Relaxed surfaces of Zn7Hf3Sr2 (R-3m)

Miller indices refer to the conventional cell with roughly a = 4.3 Å, c = 101.3 Å. A slab's termination, or an adsorbate's site, needn't be the most stable one. Unless it was free, the lattice is the bulk crystal's, which may come from another functional.

A (0001) slab (6 Hf, 4 Sr and 14 Zn atoms), relaxed in r2SCAN+rVV10 with the first 18 atoms held:
24
Lattice="4.282 0 0 -2.141 3.7083 0 0 0 45.4086" pbc="T T F"
Sr 0 0 14.876
Zn 0 2.472 17.144
Zn 2.141 1.236 17.154
Hf 0 0 18.474
Zn 0 2.472 20.011
Zn 2.141 1.236 20.128
Hf 0 0 21.621
Zn 2.141 1.236 23.076
Zn 0 2.472 23.273
Hf 0 0 24.728
Zn 0 2.472 26.167
Zn 2.141 1.236 26.417
Hf 0 0 27.856
Zn 2.141 1.236 29.312
Zn 0 2.472 29.508
Hf 0 0 30.964
Zn 0 2.472 32.457
Zn 2.141 1.236 32.574
Sr 0 0 7.696
Sr 2.141 1.236 11.178
Hf 0 0 34.106
Zn 0 2.472 35.432
Zn 2.141 1.236 35.459
Sr 0 0 37.704

A (11-20) slab (30 Hf, 20 Sr and 70 Zn atoms, net moment 5.7 μB), relaxed in r2SCAN+rVV10:
120
Lattice="7.4166 0 0 2.4722 33.6449 0 0 0 23.964" pbc="T T F"
Sr 7.393 10.864 7.309
Sr 2.496 22.781 7.309
Zn 2.418 -0.003 7.511
Zn 4.998 0.003 7.511
Zn 2.44 8.619 7.493
Zn 4.94 8.606 7.494
Zn 4.949 25.039 7.494
Zn 7.449 25.026 7.493
Zn 2.427 3.035 7.553
Zn 4.982 3.028 7.553
Zn 2.42 5.92 7.558
Zn 4.978 5.91 7.555
Zn 4.91 27.735 7.555
Zn 7.469 27.725 7.558
Zn 4.906 30.617 7.553
Zn 7.462 30.61 7.553
Sr 2.777 15.087 7.688
Sr 7.112 18.558 7.688
Hf 7.417 1.492 7.78
Hf 7.41 4.465 7.799
Hf 7.404 7.401 7.767
Hf 2.485 26.244 7.767
Hf 2.479 29.18 7.799
Hf 2.472 32.153 7.78
Sr 3.674 11.141 9.613
Sr 6.215 22.504 9.613
Hf 3.704 1.494 9.668
Hf 3.703 4.499 9.745
Hf 6.186 29.146 9.745
Hf 6.185 32.151 9.668
Hf 3.697 7.566 9.798
Zn 1.224 8.886 9.792
Zn 6.164 8.902 9.788
Sr 6.46 14.877 9.79
Sr 3.429 18.768 9.79
Zn 3.725 24.742 9.788
Zn 8.665 24.759 9.792
Hf 6.192 26.079 9.798
Zn 6.161 0.004 9.867
Zn 1.254 2.977 9.874
Zn 6.155 2.968 9.873
Zn 1.246 5.999 9.87
Zn 6.152 6 9.87
Zn 3.737 27.645 9.87
Zn 8.642 27.646 9.87
Zn 3.734 30.677 9.873
Zn 8.635 30.668 9.874
Zn 3.728 33.641 9.867
Zn 2.508 0.008 11.982
Hf 7.416 1.506 11.982
Zn 2.502 2.99 11.982
Zn 4.907 3 11.982
Hf 7.41 4.516 11.982
Zn 2.48 6.031 11.982
Zn 4.918 6.023 11.982
Hf 7.402 7.586 11.982
Zn 2.462 8.953 11.982
Zn 4.926 8.954 11.982
Sr 7.404 11.195 11.982
Sr 2.731 14.977 11.982
Sr 7.158 18.668 11.982
Sr 2.484 22.45 11.982
Zn 4.962 24.691 11.982
Zn 7.427 24.692 11.982
Hf 2.487 26.059 11.982
Zn 4.971 27.622 11.982
Zn 7.409 27.614 11.982
Hf 2.479 29.129 11.982
Zn 4.982 30.645 11.982
Zn 7.387 30.655 11.982
Hf 2.473 32.139 11.982
Zn 7.381 33.637 11.982
Zn 6.161 0.004 14.097
Zn 1.254 2.977 14.09
Zn 6.155 2.968 14.091
Zn 1.246 5.999 14.094
Zn 6.152 6 14.094
Zn 3.737 27.645 14.094
Zn 8.642 27.646 14.094
Zn 3.734 30.677 14.091
Zn 8.635 30.668 14.09
Zn 3.728 33.641 14.097
Hf 3.703 4.499 14.219
Hf 3.697 7.566 14.166
Zn 1.224 8.886 14.172
Zn 6.164 8.902 14.176
Sr 6.46 14.877 14.174
Sr 3.429 18.768 14.174
Zn 3.725 24.742 14.176
Zn 8.665 24.759 14.172
Hf 6.192 26.079 14.166
Hf 6.186 29.146 14.219
Hf 3.704 1.494 14.296
Hf 6.185 32.151 14.296
Sr 3.674 11.141 14.351
Sr 6.215 22.504 14.351
Hf 7.417 1.492 16.184
Hf 7.41 4.465 16.165
Hf 7.404 7.401 16.197
Hf 2.485 26.244 16.197
Hf 2.479 29.18 16.165
Hf 2.472 32.153 16.184
Sr 2.777 15.087 16.276
Sr 7.112 18.558 16.276
Zn 2.427 3.035 16.411
Zn 4.982 3.028 16.411
Zn 2.42 5.92 16.405
Zn 4.978 5.91 16.409
Zn 4.91 27.735 16.409
Zn 7.469 27.725 16.405
Zn 4.906 30.617 16.411
Zn 7.462 30.61 16.411
Zn 2.418 -0.003 16.453
Zn 4.998 0.003 16.453
Zn 2.44 8.619 16.471
Zn 4.94 8.606 16.47
Zn 4.949 25.039 16.47
Zn 7.449 25.026 16.471
Sr 7.393 10.864 16.655
Sr 2.496 22.781 16.655

A (11-29) slab (30 Hf, 20 Sr and 70 Zn atoms, net moment 2.1 μB), relaxed in r2SCAN+rVV10 with the first 52 atoms held:
120
Lattice="7.4166 0 0 -1.2361 34.2525 0 0 0 28.0936" pbc="T T F"
Sr 2.472 18.622 11.906
Zn 1.236 30.115 11.92
Sr 3.708 7.601 11.982
Zn 3.708 30.36 11.967
Hf 6.181 31.774 12.237
Zn 0 20.86 12.333
Zn 4.944 20.851 12.331
Zn 3.708 33.204 12.51
Zn 1.236 33.397 12.547
Hf 2.472 22.156 12.581
Sr 6.181 11.172 12.663
Hf 0 0.574 12.82
Zn 4.944 23.666 12.869
Zn 0 23.781 12.891
Zn 2.472 2.04 13.1
Zn 4.944 2.155 13.122
Hf 2.472 25.248 13.171
Sr 3.708 14.649 13.327
Hf 0 3.665 13.41
Zn 0 26.677 13.444
Zn 4.944 26.871 13.481
Zn 2.472 4.961 13.657
Zn 4.944 4.971 13.659
Hf 2.472 28.3 13.754
Sr 6.181 18.221 14.009
Zn 4.944 29.714 14.023
Sr 0 7.199 14.085
Zn 0 29.959 14.07
Hf 2.472 31.373 14.34
Zn 1.236 20.449 14.434
Zn 3.708 20.459 14.436
Zn 0 32.802 14.613
Zn 4.944 32.995 14.65
Hf 6.181 21.755 14.684
Sr 2.472 10.771 14.766
Hf 3.708 0.173 14.923
Zn 1.236 23.265 14.972
Zn 3.708 23.38 14.994
Zn 6.181 1.639 15.203
Zn 1.236 1.754 15.225
Hf 6.181 24.846 15.274
Sr 0 14.248 15.43
Hf 3.708 3.264 15.513
Zn 3.708 26.276 15.547
Zn 1.236 26.469 15.584
Zn 1.236 4.57 15.762
Zn 6.181 4.56 15.76
Hf 6.181 27.898 15.857
Sr 2.472 17.819 16.112
Zn 1.236 29.312 16.126
Sr 3.708 6.798 16.188
Zn 3.708 29.558 16.173
Sr 2.561 20.104 7.303
Zn 0.043 22.122 7.993
Zn 4.968 22.199 7.973
Hf 2.49 23.279 8.492
Zn 0.026 24.732 8.604
Zn 4.897 24.8 8.612
Sr 3.403 15.822 9.099
Hf 2.437 26.15 9.109
Zn 4.903 27.575 9.17
Zn 0.037 27.663 9.185
Sr 6.232 19.282 9.518
Hf 2.512 29.135 9.647
Zn 0.045 30.683 9.749
Zn 4.898 30.766 9.75
Zn 1.247 21.392 10.172
Zn 3.724 21.398 10.176
Hf 2.435 32.161 10.22
Zn 0.028 33.743 10.366
Zn 4.909 33.712 10.363
Hf 6.183 22.69 10.477
Sr 2.562 11.807 10.603
Hf 3.733 0.932 10.804
Zn 1.229 24.162 10.822
Zn 3.731 24.246 10.834
Zn 1.284 2.421 10.901
Zn 6.15 2.443 10.911
Hf 6.207 25.733 11.039
Sr -0.178 15.043 11.203
Hf 3.702 3.903 11.352
Zn 1.243 5.15 11.38
Zn 6.159 5.159 11.39
Zn 3.713 27.165 11.405
Zn 1.213 27.32 11.427
Hf 6.134 28.767 11.54
Hf 6.227 30.905 16.553
Zn 0.021 20.261 16.704
Zn 4.937 20.27 16.714
Hf 2.479 21.517 16.742
Zn 3.731 32.353 16.666
Zn 1.231 32.507 16.689
Sr 6.358 10.377 16.891
Hf 6.154 33.939 17.055
Zn 0.031 22.977 17.182
Zn 4.897 22.999 17.193
Zn 2.45 1.174 17.259
Zn 4.952 1.258 17.272
Hf 2.447 24.488 17.289
Sr 3.618 13.613 17.49
Hf -0.002 2.73 17.616
Zn 4.916 25.929 17.728
Zn 0.035 25.961 17.73
Zn 2.456 4.022 17.918
Zn 4.934 4.028 17.921
Hf 2.509 27.511 17.873
Zn 0.046 28.907 18.343
Zn 4.899 28.989 18.345
Hf 2.432 30.537 18.446
Sr -0.051 6.138 18.575
Zn 4.907 32.01 18.908
Zn 0.041 32.098 18.923
Sr 2.777 9.598 18.994
Hf 2.507 33.523 18.984
Zn 1.283 0.62 19.481
Zn 6.154 0.688 19.49
Hf 3.691 2.141 19.601
Zn 1.212 3.221 20.121
Zn 6.138 3.298 20.101
Sr 3.62 5.316 20.791

A (11-26) slab (30 Hf, 20 Sr and 70 Zn atoms, net moment 3.5 μB), relaxed in r2SCAN+rVV10 with the first 46 atoms held:
120
Lattice="7.4166 0 0 2.4722 33.9163 0 0 0 26.7781" pbc="T T F"
Sr 7.417 16.822 11.489
Hf 6.181 33.576 11.463
Zn 1.236 1.103 11.646
Zn 6.181 1.298 11.671
Hf 3.708 2.742 11.855
Sr 2.472 20.429 11.948
Zn 6.181 4.223 12.043
Zn 1.236 4.339 12.058
Zn 4.944 22.679 12.234
Zn 7.417 22.689 12.235
Hf 3.708 5.864 12.252
Zn 1.236 7.183 12.42
Zn 6.181 7.173 12.419
Hf 2.472 23.998 12.402
Zn 4.944 25.523 12.596
Zn 7.417 25.639 12.611
Sr 3.708 9.433 12.707
Hf 2.472 27.12 12.799
Zn 7.417 28.564 12.983
Zn 4.944 28.759 13.008
Sr 6.181 13.04 13.166
Hf 2.472 30.202 13.192
Zn 4.944 31.63 13.373
Zn 7.417 31.878 13.405
Sr 3.708 16.551 13.613
Hf 2.472 33.306 13.587
Zn 4.944 0.833 13.77
Zn 2.472 1.028 13.795
Hf 7.417 2.472 13.979
Sr 6.181 20.159 14.072
Zn 2.472 3.953 14.167
Zn 4.944 4.069 14.182
Hf 7.417 5.594 14.376
Zn 3.708 22.419 14.359
Zn 8.653 22.409 14.358
Zn 2.472 6.903 14.543
Zn 4.944 6.912 14.544
Hf 6.181 23.727 14.526
Zn 8.653 25.253 14.72
Zn 3.708 25.368 14.735
Sr 7.417 9.163 14.83
Hf 6.181 26.849 14.923
Zn 3.708 28.293 15.107
Zn 8.653 28.488 15.132
Sr 2.472 12.77 15.289
Hf 6.181 29.932 15.315
Sr 2.532 21.619 7.283
Zn 4.955 23.731 7.808
Zn 7.446 23.689 7.826
Hf 2.484 24.86 8.25
Zn 7.452 26.343 8.273
Zn 4.902 26.376 8.272
Hf 2.456 27.77 8.694
Zn 4.899 29.234 8.673
Zn 7.451 29.247 8.675
Sr 6.205 13.726 9.008
Hf 2.481 30.787 9.072
Zn 4.891 32.362 9.056
Zn 7.461 32.371 9.064
Sr 3.601 17.204 9.323
Hf 9.872 33.826 9.441
Zn 2.446 1.486 9.475
Zn 4.979 1.482 9.469
Sr 6.207 20.916 9.565
Hf 7.441 2.955 9.813
Zn 4.991 4.422 9.809
Zn 2.445 4.45 9.823
Zn 8.66 23.077 10.046
Zn 4.943 7.127 10.09
Zn 2.441 7.173 10.123
Zn 3.724 23.092 10.052
Hf 7.409 5.925 10.175
Sr 7.352 9.448 10.221
Hf 6.185 24.394 10.267
Zn 8.643 25.9 10.523
Zn 3.729 25.962 10.529
Hf 6.193 27.47 10.638
Zn 3.714 28.941 10.926
Zn 8.63 29.057 10.935
Sr 2.484 13.327 11.043
Hf 6.156 30.529 10.96
Zn 8.637 31.963 11.303
Zn 3.711 32.114 11.321
Zn 8.65 31.394 15.457
Zn 3.724 31.545 15.475
Sr 7.405 16.265 15.735
Zn 1.259 0.535 15.843
Hf 6.205 32.979 15.818
Zn 6.175 0.65 15.852
Hf 3.696 2.122 16.14
Zn 6.16 3.629 16.249
Zn 1.245 3.692 16.255
Hf 3.704 5.197 16.511
Sr 2.537 20.143 16.557
Hf 2.48 23.666 16.603
Zn 1.229 6.515 16.733
Zn 6.165 6.499 16.726
Zn 7.448 22.418 16.655
Zn 4.946 22.465 16.688
Zn 7.444 25.141 16.955
Zn 4.898 25.169 16.969
Hf 2.448 26.636 16.965
Sr 3.682 8.676 17.213
Zn 4.91 28.11 17.309
Zn 7.443 28.105 17.303
Hf 2.489 29.682 17.337
Sr 6.288 12.387 17.455
Zn 4.901 31.137 17.714
Zn 7.47 31.146 17.722
Hf 2.463 32.72 17.706
Sr 3.684 15.866 17.77
Zn 2.438 0.345 18.103
Zn 4.99 0.357 18.106
Hf 7.433 1.822 18.084
Zn 2.437 3.249 18.505
Zn 4.987 3.216 18.506
Hf 7.405 4.731 18.528
Zn 2.443 5.902 18.952
Zn 4.934 5.861 18.97
Sr 7.357 7.973 19.495

A (11-23) slab (30 Hf, 20 Sr and 70 Zn atoms, net moment 4 μB), relaxed in r2SCAN+rVV10 with the first 44 atoms held:
120
Lattice="7.4166 0 0 -1.2361 33.713 0 0 0 25.8524" pbc="T T F"
Zn 2.472 5.608 10.953
Zn 4.944 5.725 10.961
Hf 0 7.259 11.058
Zn 2.472 8.576 11.142
Zn 4.944 8.586 11.143
Sr 0 10.849 11.287
Sr 2.472 14.478 11.518
Sr 0 18.011 11.742
Sr 2.472 21.64 11.973
Zn 0 23.913 12.118
Zn 4.944 23.904 12.117
Hf 2.472 25.23 12.202
Zn 4.944 26.765 12.299
Zn 0 26.881 12.307
Hf 2.472 28.371 12.402
Zn 0 29.824 12.494
Zn 4.944 30.02 12.507
Hf 2.472 31.472 12.599
Zn 4.944 32.908 12.69
Zn 0 33.158 12.706
Hf 3.708 0.881 12.798
Zn 1.236 2.333 12.89
Zn 6.181 2.53 12.903
Hf 3.708 3.982 12.995
Zn 6.181 5.472 13.09
Zn 1.236 5.589 13.097
Hf 3.708 7.123 13.195
Zn 1.236 8.45 13.279
Zn 6.181 8.44 13.279
Sr 3.708 10.713 13.423
Sr 6.181 14.342 13.654
Sr 3.708 17.875 13.879
Sr 6.181 21.504 14.11
Zn 1.236 23.768 14.254
Zn 3.708 23.777 14.255
Hf 6.181 25.094 14.338
Zn 1.236 26.629 14.436
Zn 3.708 26.745 14.444
Hf 6.181 28.235 14.538
Zn 3.708 29.688 14.631
Zn 1.236 29.884 14.643
Hf 6.181 31.336 14.736
Zn 1.236 32.773 14.827
Zn 3.708 33.022 14.843
Sr 2.54 22.5 7.269
Zn 4.956 24.666 7.638
Zn 0.035 24.615 7.66
Zn 0.031 27.297 7.932
Zn 4.899 27.342 7.931
Hf 2.485 25.824 8.004
Zn 4.905 30.207 8.149
Zn 0.04 30.273 8.156
Hf 2.448 28.759 8.261
Zn 0.056 33.266 8.314
Zn 4.891 33.346 8.317
Zn 6.136 2.697 8.538
Zn 1.283 2.768 8.541
Hf 2.505 31.782 8.463
Hf 3.678 1.126 8.629
Zn 1.289 5.672 8.708
Zn 6.147 5.714 8.715
Hf 3.738 4.19 8.844
Zn 1.236 8.402 8.835
Sr 3.67 10.706 8.816
Zn 6.147 8.436 8.853
Hf 3.698 7.196 8.98
Sr 6.209 14.602 9.391
Sr 3.635 18.219 9.54
Sr 6.216 21.96 9.593
Zn 1.242 24.168 9.911
Zn 3.723 24.175 9.916
Hf 6.18 25.491 10.048
Zn 1.228 27.001 10.206
Zn 3.729 27.077 10.208
Hf 6.203 28.583 10.217
Zn 3.718 30.049 10.418
Zn 1.217 30.18 10.422
Hf 6.151 31.65 10.376
Hf 0.033 1.02 10.521
Zn 1.227 33.113 10.605
Zn 3.725 33.273 10.612
Zn 4.963 2.454 10.792
Zn 2.465 2.59 10.805
Hf -0.022 4.1 10.8
Zn 4.967 2.15 14.987
Zn 2.466 2.291 14.987
Hf 0.041 0.691 15.077
Hf -0.022 3.771 15.174
Zn 2.451 5.278 15.19
Zn 4.953 5.359 15.19
Hf -0.001 6.864 15.359
Zn 2.46 8.198 15.48
Zn 4.936 8.192 15.482
Sr -0.044 10.393 15.807
Sr 2.535 14.041 15.823
Sr 0.006 17.677 16.029
Hf 2.48 25.156 16.41
Zn 0.032 23.917 16.547
Sr 2.539 21.628 16.58
Zn 4.948 23.973 16.579
Hf 2.442 28.149 16.591
Zn 0.025 26.648 16.672
Zn 4.895 26.69 16.685
Zn 4.913 29.612 16.841
Zn 0.031 29.664 16.838
Hf 2.511 31.208 16.776
Hf 3.671 0.565 16.981
Hf 3.732 3.605 17.131
Zn 0.048 32.64 17.081
Zn 4.9 32.725 17.077
Zn 6.14 2.107 17.254
Zn 1.275 2.179 17.259
Hf 3.697 6.543 17.392
Zn 1.283 5.018 17.466
Zn 6.145 5.062 17.464
Zn 1.227 7.705 17.746
Zn 6.146 7.746 17.733
Sr 6.27 13.968 17.928
Sr 3.656 9.975 18.103
Sr 3.668 17.416 18.057

A (10-14) slab (18 Hf, 12 Sr and 42 Zn atoms, net moment 1 μB), relaxed in r2SCAN+rVV10:
72
Lattice="4.282 0 0 0 34.0063 0 0 0 27.8439" pbc="T T F"
Zn 0 7.626 7.534
Zn 0 5.036 8.024
Sr 2.141 10.194 8.393
Zn 0 2.173 8.486
Zn 0 33.336 8.881
Hf 2.141 6.749 9.033
Hf 2.141 3.827 9.431
Zn 0 30.21 9.362
Sr 0 14.153 9.504
Zn 0 27.452 9.794
Hf 2.141 0.905 10.052
Zn 0 8.303 10.093
Zn 0 24.79 10.069
Hf 2.141 31.952 10.247
Zn 0 5.498 10.601
Hf 2.141 29.056 10.902
Zn 0 2.694 11.014
Sr 0 18.192 11.214
Hf 2.141 26.066 11.222
Zn 2.141 8.547 11.322
Zn 0 33.509 11.49
Sr 2.141 22.518 11.613
Zn 2.141 5.737 11.798
Zn 0 30.805 11.901
Zn 2.141 2.899 12.231
Sr 0 10.992 12.258
Zn 0 27.656 12.352
Zn 0 24.872 12.706
Zn 2.141 33.702 12.708
Hf 0 7.51 12.801
Sr 2.141 14.894 13.087
Zn 2.141 30.94 13.122
Hf 0 4.48 13.371
Hf 0 1.46 13.531
Zn 2.141 27.822 13.575
Zn 2.141 8.988 13.893
Zn 2.141 25.018 13.951
Zn 2.141 6.185 14.269
Hf 0 32.547 14.313
Hf 0 29.527 14.473
Zn 2.141 3.067 14.722
Sr 2.141 19.112 14.757
Hf 0 26.496 15.043
Zn 2.141 0.304 15.136
Zn 0 9.134 15.138
Zn 0 6.35 15.492
Sr 0 23.015 15.586
Zn 2.141 31.108 15.613
Zn 0 3.201 15.943
Zn 2.141 28.269 16.046
Sr 2.141 11.488 16.231
Zn 0 0.498 16.354
Zn 2.141 25.459 16.522
Hf 2.141 7.941 16.622
Sr 0 15.814 16.63
Zn 0 31.313 16.83
Hf 2.141 4.951 16.942
Zn 0 28.508 17.243
Hf 2.141 2.054 17.597
Zn 0 9.216 17.775
Zn 0 25.703 17.751
Hf 2.141 33.101 17.792
Zn 0 6.554 18.05
Sr 0 19.854 18.34
Hf 2.141 30.179 18.413
Zn 0 3.796 18.482
Hf 2.141 27.257 18.81
Zn 0 0.67 18.963
Zn 0 31.833 19.358
Sr 2.141 23.813 19.451
Zn 0 28.97 19.82
Zn 0 26.381 20.31

A (10-14) slab (30 Hf, 20 Sr and 70 Zn atoms, net moment 1.6 μB), relaxed in r2SCAN+rVV10:
120
Lattice="4.282 0 0 0 34.0063 0 0 0 35.1818" pbc="T T F"
Zn 0 7.515 7.442
Zn 0 4.939 8.04
Sr 2.141 10.151 8.186
Zn 0 2.163 8.538
Hf 2.141 6.712 8.979
Zn 0 33.187 9.006
Sr 0 14.221 9.281
Zn 0 30.184 9.478
Hf 2.141 3.796 9.567
Zn 0 27.389 9.868
Hf 2.141 0.843 10.023
Zn 0 8.308 9.956
Zn 0 24.756 10.094
Hf 2.141 31.905 10.49
Zn 0 5.541 10.552
Hf 2.141 28.954 10.957
Zn 0 2.538 11.095
Sr 0 18.299 11.097
Zn 2.141 8.608 11.173
Hf 2.141 25.988 11.311
Sr 2.141 22.422 11.556
Zn 0 33.563 11.582
Zn 2.141 5.828 11.754
Sr 0 11.087 11.965
Zn 0 30.658 12.022
Zn 2.141 2.766 12.294
Zn 0 27.576 12.438
Hf 0 7.607 12.705
Zn 0 24.758 12.72
Zn 2.141 33.812 12.767
Sr 2.141 15.024 12.873
Hf 0 4.525 13.236
Zn 2.141 30.73 13.244
Zn 2.141 9.127 13.673
Zn 2.141 27.721 13.662
Hf 0 1.495 13.767
Zn 2.141 24.85 13.971
Zn 2.141 6.237 14.197
Hf 0 32.446 14.254
Zn 2.141 3.258 14.699
Sr 2.141 18.973 14.73
Hf 0 29.396 14.669
Zn 0 9.359 14.922
Hf 0 26.296 15.109
Zn 2.141 0.106 15.203
Zn 0 6.517 15.401
Sr 0 22.742 15.489
Zn 2.141 31.142 15.661
Sr 2.141 11.809 15.82
Zn 0 3.373 15.913
Zn 2.141 28.014 16.121
Zn 0 0.408 16.385
Hf 2.141 8.265 16.38
Zn 2.141 25.152 16.503
Sr 0 15.639 16.66
Hf 2.141 5.153 16.863
Zn 0 31.224 16.881
Zn 0 28.234 17.333
Hf 2.141 2.084 17.352
Zn 0 9.759 17.417
Zn 0 6.851 17.849
Zn 0 25.326 17.764
Hf 2.141 33.001 17.83
Zn 0 3.861 18.301
Hf 2.141 29.932 18.318
Sr 0 19.445 18.522
Zn 2.141 9.933 18.679
Zn 0 0.671 18.796
Hf 2.141 26.819 18.802
Zn 2.141 7.071 19.061
Zn 0 31.711 19.269
Sr 2.141 23.275 19.361
Zn 2.141 3.943 19.52
Sr 0 12.342 19.692
Zn 0 28.567 19.781
Zn 2.141 0.972 19.978
Hf 0 8.789 20.073
Zn 0 25.726 20.26
Hf 0 5.688 20.513
Sr 2.141 16.112 20.452
Zn 2.141 31.826 20.483
Hf 0 2.638 20.928
Zn 2.141 28.848 20.985
Zn 2.141 10.235 21.21
Hf 0 33.589 21.415
Zn 2.141 7.363 21.52
Zn 2.141 25.958 21.509
Zn 2.141 4.355 21.938
Hf 0 30.559 21.946
Sr 2.141 20.061 22.309
Zn 2.141 1.272 22.415
Zn 0 10.327 22.462
Hf 0 27.478 22.476
Zn 0 7.508 22.744
Zn 2.141 32.319 22.888
Zn 0 4.427 23.16
Sr 0 23.998 23.217
Zn 2.141 29.257 23.428
Zn 0 1.521 23.6
Sr 2.141 12.663 23.626
Hf 2.141 9.096 23.87
Zn 2.141 26.477 24.009
Sr 0 16.786 24.085
Zn 0 32.546 24.087
Hf 2.141 6.13 24.225
Zn 0 29.543 24.63
Hf 2.141 3.179 24.692
Zn 0 10.329 25.088
Hf 2.141 0.236 25.159
Zn 0 26.776 25.226
Zn 0 7.696 25.313
Hf 2.141 31.289 25.615
Zn 0 4.9 25.704
Sr 0 20.863 25.9
Zn 0 1.898 26.175
Hf 2.141 28.372 26.203
Zn 0 32.922 26.644
Sr 2.141 24.934 26.996
Zn 0 30.145 27.142
Zn 0 27.569 27.74

A (11-23) slab (30 Hf, 20 Sr and 70 Zn atoms, net moment 3.8 μB), relaxed in r2SCAN+rVV10 with the first 44 atoms held:
120
Lattice="7.4166 0 0 -1.2361 33.713 0 0 0 25.8586" pbc="T T F"
Zn 4.944 2.741 10.984
Zn 2.472 2.938 10.997
Hf 0 4.39 11.089
Zn 2.472 5.88 11.184
Zn 4.944 5.997 11.192
Hf 0 7.531 11.289
Zn 2.472 8.848 11.373
Zn 4.944 8.858 11.374
Sr 0 11.121 11.518
Sr 2.472 14.75 11.749
Sr 0 18.283 11.973
Sr 2.472 21.912 12.204
Zn 0 24.185 12.349
Zn 4.944 24.175 12.348
Hf 2.472 25.502 12.433
Zn 4.944 27.036 12.53
Zn 0 27.153 12.538
Hf 2.472 28.643 12.633
Zn 0 30.096 12.725
Zn 4.944 30.292 12.738
Hf 2.472 31.744 12.83
Zn 4.944 33.18 12.921
Zn 0 33.43 12.937
Hf 3.708 1.153 13.029
Zn 1.236 2.605 13.121
Zn 6.181 2.802 13.134
Hf 3.708 4.254 13.226
Zn 6.181 5.744 13.321
Zn 1.236 5.861 13.328
Hf 3.708 7.395 13.426
Zn 1.236 8.722 13.51
Zn 6.181 8.712 13.51
Sr 3.708 10.985 13.654
Sr 6.181 14.614 13.885
Sr 3.708 18.147 14.11
Sr 6.181 21.776 14.341
Zn 1.236 24.04 14.485
Zn 3.708 24.049 14.486
Hf 6.181 25.366 14.569
Zn 1.236 26.901 14.667
Zn 3.708 27.017 14.674
Hf 6.181 28.507 14.769
Zn 3.708 29.96 14.862
Zn 1.236 30.156 14.874
Sr 2.539 22.676 7.521
Sr -0.015 18.798 7.799
Zn 0.033 24.898 7.897
Zn 4.955 24.952 7.881
Hf 2.48 26.1 8.232
Zn 0.034 27.586 8.161
Zn 4.897 27.625 8.158
Zn 0.039 30.533 8.381
Zn 4.903 30.482 8.379
Hf 2.45 29.035 8.503
Zn 0.055 33.562 8.536
Zn 4.887 33.631 8.541
Hf 2.499 32.063 8.675
Zn 6.145 3.014 8.776
Zn 1.273 3.058 8.768
Hf 3.676 1.411 8.858
Zn 1.283 5.946 8.941
Hf 3.735 4.486 9.034
Zn 6.152 5.975 8.952
Zn 1.233 8.666 9.059
Zn 6.148 8.712 9.08
Sr 3.652 10.977 9.054
Hf 3.7 7.47 9.216
Sr 6.281 14.89 9.616
Sr 3.7 18.524 9.838
Sr 6.206 22.254 9.826
Zn 1.244 24.439 10.141
Zn 3.72 24.444 10.144
Hf 6.183 25.769 10.278
Zn 1.225 27.274 10.437
Zn 3.729 27.344 10.437
Hf 6.197 28.858 10.449
Zn 3.715 30.34 10.649
Zn 1.212 30.47 10.65
Hf 6.15 31.934 10.583
Hf 0.034 1.306 10.757
Zn 1.225 33.377 10.83
Zn 3.723 33.548 10.838
Zn 1.222 33.062 15.021
Zn 3.719 33.233 15.029
Hf 6.147 31.591 15.101
Zn 4.968 2.427 15.209
Zn 2.465 2.558 15.21
Hf 0.03 0.963 15.275
Hf -0.017 4.039 15.409
Zn 2.452 5.553 15.422
Zn 4.955 5.623 15.422
Hf -0.003 7.128 15.581
Zn 2.461 8.454 15.715
Zn 4.937 8.458 15.717
Sr -0.025 10.643 16.033
Sr 2.48 14.373 16.021
Sr -0.1 18.007 16.242
Hf 2.481 25.427 16.642
Sr 2.529 21.92 16.804
Zn 0.033 24.186 16.778
Zn 4.948 24.231 16.8
Hf 2.446 28.411 16.824
Zn 0.028 26.922 16.907
Zn 4.897 26.951 16.918
Hf 2.505 31.486 17
Zn 4.908 29.839 17.091
Zn 0.036 29.883 17.083
Hf 3.682 0.834 17.184
Zn 0.058 32.979 17.318
Zn 4.89 33.048 17.322
Hf 3.731 3.863 17.356
Zn 1.278 2.415 17.479
Zn 6.142 2.364 17.478
Hf 3.7 6.797 17.627
Zn 1.283 5.272 17.701
Zn 6.147 5.311 17.698
Zn 1.226 7.945 17.978
Zn 6.147 7.999 17.962
Sr 6.196 14.099 18.059
Sr 3.642 10.221 18.338
